Relaxed structures from a DFT study of interstitial C near the interface of SiO2 on 4H-SiC(1-100)

They can include metastable forms and reference structures, such as a clean host or a free molecule. Learned potentials proposed many of the starting structures, and made any amorphous part.

A periodic cell (C161H8O138Si224, charge -3, net moment 1 μB), relaxed in HSE06:
531
Lattice="12.3112 10.0772 0 -12.3112 10.0772 0 -0.1149 0.7693 25.09" pbc="T T T"
Si -4.666 5.166 0.204
Si 4.547 5.276 0.194
C -4.525 7.07 0.206
C 7.79 7.066 0.212
C -7.682 7.193 0.164
C 4.629 7.19 0.17
H -9.262 10.026 0.19
H 3.058 10.022 0.18
Si -4.661 15.239 0.212
Si 4.549 15.356 0.193
Si 1.496 5.29 0.337
C 1.51 7.18 0.256
Si 1.499 15.365 0.335
C 1.508 17.256 0.255
Si -1.547 5.138 0.378
C -1.548 7.03 0.387
Si -1.543 15.215 0.384
C -1.545 17.108 0.395
Si 3.043 2.783 1.14
C -3.145 4.537 1.144
Si -9.235 7.758 1.146
Si -6.125 7.768 1.067
Si 3.077 7.758 1.148
Si 6.189 7.766 1.069
Si 3.048 12.861 1.131
C -3.141 14.614 1.149
C -6.219 14.652 1.06
C 6.094 14.653 1.061
Si -0.002 2.644 1.179
C 0.007 4.53 1.189
C 3.053 4.675 1.196
Si -3.079 7.752 1.214
Si -0.013 7.755 1.203
Si 9.234 7.75 1.222
C -9.253 9.626 1.212
C -3.105 9.649 1.192
C -0.06 9.633 1.205
C 3.064 9.627 1.204
C 9.21 9.647 1.202
C -6.128 9.652 1.173
C 6.19 9.65 1.174
Si 0.002 12.722 1.173
Si -6.2 12.767 1.154
Si -3.109 12.771 1.245
Si 6.116 12.768 1.156
C 0.012 14.608 1.19
C 3.056 14.754 1.194
Si -0.011 17.83 1.21
C -0.06 19.708 1.215
Si -3.11 2.694 1.25
C 1.545 2.083 2.042
Si -7.704 10.278 2.037
Si 1.518 10.269 2.049
Si 4.612 10.278 2.032
C -7.747 12.175 2.011
C 1.55 12.161 2.032
C 4.57 12.176 2.008
C -1.552 2.075 2.087
Si -10.795 10.268 2.061
Si -4.632 10.265 2.103
Si -1.573 10.26 2.105
Si 7.682 10.265 2.111
Si 10.739 10.26 2.118
C -4.666 12.16 2.073
C -1.551 12.153 2.076
C 7.649 12.16 2.084
Si -6.184 5.214 2.887
Si -3.121 5.207 2.931
Si 6.125 5.214 2.886
C -6.149 7.114 2.859
C 3.068 7.135 2.927
C 6.165 7.114 2.86
Si -3.12 15.284 2.934
C 3.068 17.213 2.928
Si -0.014 5.196 2.964
Si 3.056 5.248 2.963
C -3.093 7.104 2.957
C -0.012 7.097 2.953
Si -0.01 15.272 2.965
Si 3.059 15.324 2.962
C -3.091 17.181 2.965
C -0.01 17.174 2.961
Si -1.559 2.704 3.847
Si 1.524 2.708 3.828
C -4.656 4.593 3.809
C -1.573 4.589 3.821
C 1.524 4.593 3.846
C 4.598 4.599 3.807
Si -7.694 7.749 3.792
Si -4.636 7.732 3.822
Si -1.553 7.729 3.845
Si 1.526 7.744 3.833
Si 7.675 7.733 3.826
Si 4.618 7.75 3.79
C -10.799 9.631 3.833
C -7.705 9.638 3.811
C -4.635 9.62 3.85
C -1.567 9.617 3.849
C 1.514 9.633 3.817
C 4.613 9.638 3.801
Si -7.73 12.788 3.805
Si -4.651 12.785 3.833
Si -1.556 12.781 3.837
Si 1.529 12.784 3.82
Si 4.585 12.787 3.804
Si 7.662 12.785 3.846
C -4.659 14.671 3.805
C -1.57 14.667 3.819
C 1.529 14.672 3.845
C 4.601 14.678 3.808
Si 1.528 17.819 3.839
C 7.681 9.622 3.858
C 10.747 9.617 3.868
Si -1.552 17.805 3.852
Si -0.021 0.184 4.733
C -0.019 2.079 4.713
Si -9.252 10.261 4.707
Si -6.177 10.264 4.714
Si -3.098 10.258 4.733
Si -0.023 10.261 4.713
Si 3.065 10.261 4.692
Si 6.133 10.265 4.717
Si 9.213 10.259 4.747
C -9.256 12.155 4.7
C -6.192 12.156 4.688
C -3.105 12.155 4.701
C -0.015 12.158 4.698
C 3.06 12.157 4.692
C 6.121 12.157 4.695
C 9.211 12.155 4.724
Si -4.646 5.22 5.594
Si -1.569 5.223 5.602
Si 1.512 5.221 5.62
Si 4.593 5.227 5.586
C -7.704 7.122 5.574
C -4.637 7.114 5.593
C -1.561 7.112 5.608
C 1.519 7.116 5.606
C 4.607 7.121 5.57
C 7.67 7.117 5.597
Si -4.649 15.3 5.589
Si -1.567 15.299 5.6
Si 1.516 15.296 5.621
Si 4.597 15.301 5.589
C -1.561 17.191 5.618
C 1.52 17.195 5.615
Si -0.03 2.707 6.485
C -3.101 4.593 6.483
C -0.039 4.591 6.494
C 3.058 4.592 6.49
Si -6.17 7.742 6.478
Si -3.097 7.743 6.493
Si -0.026 7.743 6.499
Si 3.066 7.742 6.48
Si 6.133 7.748 6.481
C -9.258 9.629 6.481
C -6.174 9.631 6.48
C -3.094 9.629 6.49
C -0.031 9.629 6.465
C 3.061 9.629 6.451
C 6.132 9.634 6.481
C 9.215 9.632 6.512
Si -9.266 12.783 6.471
Si -6.182 12.784 6.455
Si -3.102 12.784 6.471
Si -0.024 12.78 6.476
Si 3.048 12.78 6.468
Si 6.123 12.782 6.468
Si 9.21 12.784 6.499
C -6.19 14.67 6.462
C -3.105 14.674 6.472
C -0.035 14.672 6.49
C 3.063 14.673 6.49
C 6.125 14.669 6.467
Si -3.103 17.82 6.498
Si -0.026 17.815 6.508
Si 3.067 17.815 6.487
C -0.026 19.705 6.502
Si 1.513 10.249 7.335
C -7.72 12.155 7.32
C -4.645 12.156 7.335
C -1.569 12.166 7.348
C 1.51 12.151 7.34
C 4.588 12.159 7.329
C -1.556 2.087 7.396
C 1.5 2.075 7.354
Si -10.8 10.26 7.377
Si -7.715 10.259 7.355
Si -4.629 10.262 7.366
Si -1.551 10.264 7.386
Si 4.582 10.262 7.362
Si 7.665 10.265 7.379
Si 10.753 10.266 7.402
C 7.664 12.157 7.355
C -6.162 7.115 8.244
C 6.133 7.123 8.249
Si -6.195 15.308 8.23
Si 6.122 15.298 8.238
Si -3.098 5.229 8.264
Si -0.054 5.224 8.277
Si 3.058 5.221 8.275
C -3.093 7.12 8.266
C -0.042 7.105 8.271
C 3.069 7.104 8.256
Si -3.103 15.307 8.252
Si -0.047 15.297 8.274
Si 3.059 15.295 8.28
C -3.107 17.202 8.27
C -0.038 17.194 8.286
C 3.068 17.193 8.268
C 1.506 9.581 9.046
Si 1.487 2.697 9.121
C -4.653 4.594 9.095
C 1.488 4.583 9.139
Si -7.683 7.724 9.147
Si -4.626 7.75 9.147
Si 1.514 7.735 9.119
Si 4.602 7.761 9.146
C -7.708 9.611 9.118
C -4.617 9.633 9.135
C -1.528 9.648 9.145
C 4.563 9.634 9.115
Si -7.716 12.785 9.072
Si -4.646 12.785 9.101
Si -1.57 12.786 9.129
Si 1.494 12.77 9.121
Si 4.57 12.778 9.095
Si 7.654 12.784 9.124
C -4.658 14.675 9.079
C 1.494 14.667 9.132
Si 1.516 17.811 9.149
Si -1.559 2.714 9.185
C -1.583 4.603 9.212
C 4.607 4.597 9.164
Si -1.565 7.774 9.174
Si 7.663 7.755 9.151
C -10.808 9.624 9.154
C 7.665 9.639 9.151
C 10.755 9.634 9.179
C -1.589 14.683 9.186
C 4.61 14.672 9.165
Si -1.582 17.818 9.184
C -9.258 12.12 9.901
C -6.2 12.145 9.937
C 3.049 12.144 9.944
Si -9.245 10.223 10.001
Si -6.167 10.261 9.979
Si -3.052 10.273 10.02
Si 2.944 10.254 10.025
Si 6.084 10.265 9.991
Si 9.205 10.273 10.042
C 6.1 12.149 9.956
C -3.119 12.159 9.983
C -0.053 12.179 9.991
C 9.196 12.156 10.011
C -0.012 2.092 10.106
Si 0.103 10.289 10.086
Si -0.022 20.34 10.084
Si -4.663 5.233 10.841
Si -4.667 15.316 10.823
Si 1.477 5.241 10.904
C -7.642 7.099 10.936
C -4.62 7.135 10.93
C 1.511 7.118 10.898
C 4.629 7.146 10.94
C 7.662 7.14 10.933
Si 1.488 15.284 10.908
C 1.521 17.188 10.919
Si 4.633 5.243 10.971
Si -1.591 5.273 11.016
C -1.581 7.169 10.986
Si -1.586 15.308 11
Si 4.638 15.269 10.983
C -1.601 17.213 10.991
Si -9.274 12.778 11.594
C 3.028 4.585 11.728
C -6.154 9.676 11.746
Si 2.972 12.715 11.718
Si 6.05 12.738 11.71
Si -6.241 12.758 11.683
C -3.189 4.569 11.782
Si -6.122 7.8 11.828
Si 0.004 7.807 11.793
Si 3.047 7.758 11.777
Si 6.143 7.825 11.828
C -9.229 9.563 11.782
C 2.9 9.626 11.782
C -3.04 9.704 11.814
C 0.084 9.65 11.849
C 6.064 9.689 11.763
C 9.202 9.69 11.829
C 1.487 10.412 11.755
Si -0.021 12.743 11.798
Si -3.099 12.755 11.754
Si 9.207 12.763 11.779
C -6.109 14.633 11.831
C -3.195 14.638 11.754
C 3.02 14.631 11.751
Si -0.025 17.812 11.804
Si 3.107 17.761 11.764
Si -0.012 2.752 11.92
C -0.049 4.646 11.925
Si -3.112 7.837 11.853
C 6.21 14.618 11.851
C -0.035 14.672 11.9
Si -3.147 17.89 11.859
C -0.018 19.685 11.884
C 1.484 11.799 12.401
C 1.621 2.047 12.646
Si -7.703 10.28 12.627
Si -4.622 10.338 12.635
Si 7.603 10.333 12.647
C -7.791 12.171 12.566
C -4.709 12.204 12.599
C 7.606 12.196 12.612
C -1.577 2.079 12.703
Si -10.734 10.217 12.674
Si 4.46 10.28 12.677
C -1.582 12.161 12.652
C 4.521 12.176 12.653
Si -1.454 10.298 12.787
Si 10.753 10.283 12.778
O -3.619 4.946 13.138
O -3.612 15.023 13.11
O 3.235 6.932 13.214
O 3.243 16.998 13.22
O -0.043 7.109 13.287
O -0.047 17.122 13.293
Si 2.976 5.344 13.424
Si 3.009 15.391 13.433
O -5.901 7.511 13.462
O 6.386 7.513 13.457
O -3.321 7.571 13.482
Si -5.151 14.525 13.481
Si 7.153 14.515 13.513
O -3.338 17.647 13.496
Si 0.089 5.525 13.601
Si 0.105 15.518 13.59
H -1.65 2.468 13.727
H -1.573 12.579 13.665
O -4.989 12.917 13.843
O 2.14 2.506 13.931
O 7.341 12.904 13.853
H -7.667 9.836 14.036
H 4.621 9.793 14.06
Si -8.534 12.867 14.096
O 1.561 5.22 14.182
O -10.558 9.721 14.211
O -4.683 9.745 14.155
O 7.606 9.736 14.169
O 1.584 15.244 14.172
O 3.997 4.414 14.299
Si -4.617 8.123 14.312
Si 7.661 8.114 14.313
Si 1.292 11.549 14.314
Si 4.058 12.907 14.291
O 4.115 14.57 14.279
O -1.546 9.803 14.362
O 10.84 9.822 14.358
O 2.086 10.002 14.441
O 2.56 12.574 14.723
O -0.9 5.145 14.831
O -0.888 15.15 14.814
O -5.683 15.207 14.813
O 6.609 15.132 14.87
O -8.067 12.194 15.467
O 4.918 12.439 15.572
Si -10.498 9.017 15.655
O 2.864 17.85 15.745
O 2.906 7.812 15.784
Si 1.91 9.12 15.756
O 7.698 7.849 15.913
O -4.595 7.871 15.911
O 0.356 8.653 15.932
Si -1.059 9.456 15.868
Si -1.082 19.509 15.882
O 0.286 18.628 15.969
Si -0.869 4.729 16.388
Si -0.88 14.751 16.379
Si -6.12 15.253 16.359
Si 6.223 15.303 16.425
O -1.212 3.147 16.466
O 5.172 6.428 16.523
O -7.098 6.501 16.48
O -1.282 13.197 16.517
O -2.245 8.604 16.581
O -2.306 18.787 16.625
O -9.97 10.122 16.736
Si -8.24 7.569 16.822
O 11.564 10.735 16.761
Si 4.088 7.57 16.865
O -0.916 10.671 16.916
Si -8.028 12.939 16.898
O 2.38 10.048 17.028
Si 4.465 12.994 17.025
O -6.737 13.88 16.957
O 3.047 3.873 17.118
O 0.578 4.947 17.116
O -4.641 5.317 17.073
O -7.62 9.072 17.083
O 0.582 14.959 17.091
O -4.74 15.315 17.147
O -1.99 5.5 17.236
Si -3.706 8.369 17.21
Si 8.545 8.366 17.226
O 4.77 9.043 17.156
O 3.104 13.865 17.153
O -2.034 15.574 17.156
O 5.604 14.096 17.321
Si -0.547 2.06 17.457
Si -0.565 12.105 17.463
O 1.003 2.44 17.712
Si -8.662 10.183 17.699
O 0.999 12.458 17.681
Si 1.62 3.934 17.839
Si 3.771 10.166 17.837
Si 1.641 13.936 17.805
O -4.431 9.658 17.949
O -8.056 11.671 17.911
Si -3.399 5.573 18.015
O 7.823 9.643 17.975
O 4.38 11.663 17.957
Si -3.421 15.615 17.984
O 3.332 7.169 18.25
O 3.328 17.223 18.206
O -3.586 7.172 18.345
O -3.61 17.219 18.314
O -1.214 2.143 18.919
O -1.17 12.268 18.957
O -3.434 4.391 19.147
O -3.393 14.463 19.145
O -9.063 9.636 19.174
O 3.475 9.637 19.346
O 1.875 4.326 19.384
O 1.853 14.354 19.36
Si -8.923 8.058 19.541
Si -4.233 10.22 19.488
Si 8.042 10.21 19.511
Si 3.444 8.033 19.611
O -2.668 9.822 19.657
O 9.612 9.809 19.66
O -4.373 11.881 19.774
O 7.908 11.875 19.788
O -7.453 7.81 20.149
O 4.888 7.654 20.216
Si -3.701 13.343 20.307
Si 8.571 13.348 20.308
O -0.556 8.2 20.361
O 2.129 17.747 20.447
O -0.566 18.276 20.353
Si -1 2.187 20.521
O 2.141 7.682 20.474
O -5.254 9.333 20.454
O 7.033 9.319 20.477
Si -0.971 12.269 20.549
Si -1.586 9.404 20.771
Si -1.603 19.472 20.767
Si 1.251 4.359 20.871
Si 1.263 14.426 20.857
O 0.219 3.122 21.007
O 0.465 5.775 21.031
O 0.469 15.844 21.009
O -2.38 2.823 21.066
Si 0.675 7.383 21.069
Si -6.164 8.1 21.072
Si 6.164 8.06 21.108
O -0.734 10.752 21.081
O 11.555 10.753 21.06
O -2.36 12.893 21.094
O 0.241 13.194 21.071
Si 0.667 17.451 21.055
O -5.354 6.701 21.259
O 7.022 6.699 21.294
O -4.476 14.268 21.436
O 7.802 14.275 21.436
O 2.484 14.257 21.944
O 2.458 4.153 21.962
O -2.578 8.969 21.962
O 9.732 8.959 21.968
Si -4.492 5.661 22.175
Si -4.445 15.717 22.194
O -3.05 6.431 22.356
O -3.004 16.489 22.387
O -6.799 8.383 22.525
O 0.668 7.9 22.585
O 5.528 8.368 22.554
O 0.67 17.975 22.57
Si -2.904 7.89 23.085
O -9.356 8.979 23.141
O 2.962 8.978 23.145
Si -2.886 17.958 23.099
Si 2.757 4.515 23.515
Si 2.766 14.6 23.503
Si -7.816 8.938 23.631
Si 4.5 8.937 23.641
O -4.974 5.474 23.721
Si 1.432 8.794 23.672
O -11.538 10.294 23.705
O 0.78 10.299 23.704
O -4.948 15.532 23.733
Si 1.425 18.866 23.667
O 4.107 5.423 23.77
O -7.33 10.503 23.758
O 4.987 10.502 23.762
O 4.114 15.509 23.767
O 1.472 5.423 23.924
O -4.281 8.234 23.92
O 8.046 8.225 23.927
O -1.806 10.945 23.913
O 10.506 10.943 23.919
O -4.651 10.978 23.88
O 7.667 10.971 23.883
O 1.478 15.503 23.919
H -1.613 5.494 24.056
O -1.636 8.107 24.071
H -1.604 15.57 24.064
O -1.618 18.193 24.081
Si -0.317 1.029 24.594
O 2.871 3.265 24.579
Si -0.316 11.11 24.585
Si -6.124 11.197 24.578
Si 6.195 11.195 24.581
Si -3.229 11.283 24.625
Si 9.085 11.279 24.634
O 2.881 13.35 24.569
O -0.079 2.644 24.788
O -0.078 12.725 24.781
O -6.339 12.803 24.762
O 5.986 12.802 24.764
O -3.219 12.902 24.831
O 9.094 12.898 24.838
